Relaxed point defects in K3TeCl (Pnma)

Each is one defect in a periodic cell, named by the atoms that it adds and removes. Nearby atoms may have rearranged, and its site needn't be the most stable one. Unless it was free, the lattice is the bulk crystal's, which may come from another functional.

S in place of one Cl atom (Cl11K36STe12, charge -1), relaxed in r2SCAN+rVV10:
60
Lattice="-8.7835 0 7.6165 0 -11.3984 7.6165 8.7835 11.3984 7.6165" pbc="T T T"
Cl -0.021 -5.572 3.778
S 0.002 -0.002 3.804
K 0.462 -2.761 4.804
K 2.642 0.742 5.122
K 2.708 4.993 5.175
K -1.623 0.785 6.215
K -1.663 -6.258 6.261
K -3.972 -2.828 6.757
Te 0.798 -8.443 7.213
Cl -4.389 -0.001 7.612
Cl 4.358 -0.009 7.61
Te 0.794 2.932 7.564
Cl 4.394 5.699 7.612
Te -0.793 -2.962 8.015
K 4.083 2.846 8.413
K -4.804 2.828 8.464
K 1.598 -0.628 8.898
K 1.628 6.314 8.901
K 1.668 -5.141 8.972
K -7.159 -0.784 9.007
K -2.728 -5.188 10.097
K -2.746 -0.714 10.094
K 6.081 6.405 10.052
K 6.146 10.655 10.102
K -0.454 -8.635 10.429
K -0.349 2.831 10.744
Te 3.597 8.514 11.138
Te -5.087 -2.958 11.22
Te 3.572 -2.823 11.172
Cl -0.015 -0.035 11.441
Cl 0.004 5.695 11.419
Cl 0.024 -5.822 11.453
Te -3.694 -8.434 11.626
Te 5.218 2.826 11.67
Te -3.585 2.884 11.7
K 0.267 -2.92 12.124
K 0.354 8.564 12.08
K -6.034 -10.685 12.748
K -6.051 -6.212 12.746
K 2.747 0.609 12.732
K 2.753 5.057 12.688
K -1.678 -6.381 13.918
K -1.681 0.62 13.917
K 7.191 0.623 13.946
K -1.623 5.083 13.94
K 4.702 -2.845 14.429
K -4.031 -2.864 14.477
Te 0.772 2.829 15.005
Cl 4.433 0.011 15.231
Cl 4.372 5.719 15.171
Cl -4.369 -5.717 15.292
Te -0.792 8.462 15.279
Te -0.771 -2.821 15.466
K 4.045 2.864 15.986
K 1.68 6.38 16.543
K 1.691 -0.617 16.55
K -2.743 -0.602 17.729
K -2.75 -5.052 17.777
K -0.258 2.921 18.352
Cl 0.019 0.036 19.02

S in place of one Cl atom (Cl11K36STe12, charge +1, atomic moments summing to 1.1 μB), relaxed in r2SCAN+rVV10:
60
Lattice="-8.7835 0 7.6165 0 -11.3984 7.6165 8.7835 11.3984 7.6165" pbc="T T T"
Cl -0.02 -5.626 3.812
S 0.002 0.009 3.818
K 0.337 -2.817 4.793
K 2.742 0.682 5.124
K 2.758 5.052 5.127
K -1.674 -6.286 6.3
K -1.616 0.6 6.354
K -4.041 -2.832 6.822
Te 0.809 -8.488 7.236
Te 0.828 2.847 7.422
Cl -4.406 -5.672 7.646
Cl -4.393 0.009 7.629
Cl 4.398 5.71 7.619
Te -0.82 -2.887 8.017
K -4.756 2.847 8.437
K 4.12 2.854 8.405
K 1.668 -5.089 8.945
K -7.171 -0.586 8.893
K 1.651 -0.625 8.919
K 1.674 6.361 8.945
K -2.719 -5.082 10.139
K -2.756 -0.617 10.15
K 6.035 6.362 10.117
K 6.052 10.73 10.12
K -0.343 -8.562 10.465
K -0.33 2.849 10.656
Te -5.22 -2.86 11.21
Te 3.599 -2.848 11.161
Te 3.58 8.552 11.193
Cl 0.025 -5.754 11.445
Cl 0.012 0.003 11.433
Cl 0.009 5.703 11.428
Te -3.565 -8.514 11.671
Te -3.564 2.87 11.677
Te 5.195 2.867 11.694
K 0.33 -2.868 12.168
K 0.339 8.561 12.194
K -6.028 -10.753 12.728
K -6.061 -6.288 12.744
K 2.74 0.652 12.75
K 2.734 5.077 12.759
K -1.618 -6.347 13.95
K -1.63 0.622 13.939
K 7.137 0.64 13.936
K -1.657 5.061 13.917
K 4.684 -2.832 14.446
K -4.039 -2.848 14.492
Te 0.779 2.864 15.025
Cl -4.372 -5.711 15.233
Cl -4.382 0.004 15.234
Cl 4.393 0.015 15.243
Te -0.814 8.561 15.434
Te -0.766 -2.853 15.457
K 4.053 2.864 16.006
K 1.647 -0.604 16.547
K 1.628 6.365 16.547
K -2.723 -5.061 17.73
K -2.728 -0.631 17.727
K -0.317 2.887 18.315
Cl -0.002 0.014 19.046

S in place of one Cl atom (Cl11K36STe12, atomic moments summing to 0.6 μB), relaxed in r2SCAN+rVV10:
60
Lattice="-8.7835 0 7.6165 0 -11.3984 7.6165 8.7835 11.3984 7.6165" pbc="T T T"
Cl -0.016 -5.604 3.798
S 0.004 -0.002 3.803
K 0.362 -2.813 4.821
K 2.693 0.739 5.164
K 2.727 5.034 5.151
K -1.665 -6.299 6.284
K -1.622 0.675 6.317
K -3.992 -2.83 6.748
Te 0.819 -8.488 7.201
Te 0.8 2.875 7.497
Cl -4.405 -5.66 7.605
Cl -4.39 -0.002 7.612
Cl 4.379 -0.005 7.629
Cl 4.394 5.701 7.613
Te -0.819 -2.904 8.022
K 4.094 2.849 8.421
K -4.784 2.827 8.473
K 1.668 -5.097 8.946
K -7.159 -0.677 8.903
K 1.626 -0.628 8.937
K 1.656 6.336 8.927
K -2.726 -5.108 10.113
K -2.768 -0.648 10.138
K 6.061 6.364 10.075
K 6.097 10.655 10.062
K -0.354 -8.586 10.405
K -0.346 2.832 10.726
Te 3.607 8.54 11.14
Te -5.2 -2.892 11.232
Te 3.586 -2.851 11.156
Cl 0.019 -5.794 11.431
Cl 0.003 5.697 11.42
Cl -0.013 -0.024 11.457
Te -3.575 -8.506 11.619
Te -3.595 2.862 11.703
Te 5.201 2.852 11.691
K 0.296 -2.901 12.142
K 0.349 8.564 12.108
K -6.012 -10.751 12.701
K -6.05 -6.291 12.728
K 2.74 0.635 12.731
K 2.743 5.068 12.722
K -1.623 -6.356 13.945
K -1.653 0.625 13.948
K 7.162 0.627 13.905
K -1.65 5.065 13.917
K 4.696 -2.846 14.421
K -4.058 -2.863 14.52
Te 0.786 2.858 15.015
Cl -4.373 -5.739 15.24
Cl 4.411 0.007 15.216
Te -0.799 8.526 15.346
Te -0.782 -2.853 15.453
K 4.067 2.864 15.945
K 1.661 -0.623 16.516
K 1.63 6.353 16.516
K -2.74 -5.067 17.743
K -2.735 -0.634 17.732
K -0.292 2.9 18.327
Cl 0.017 0.024 19.003
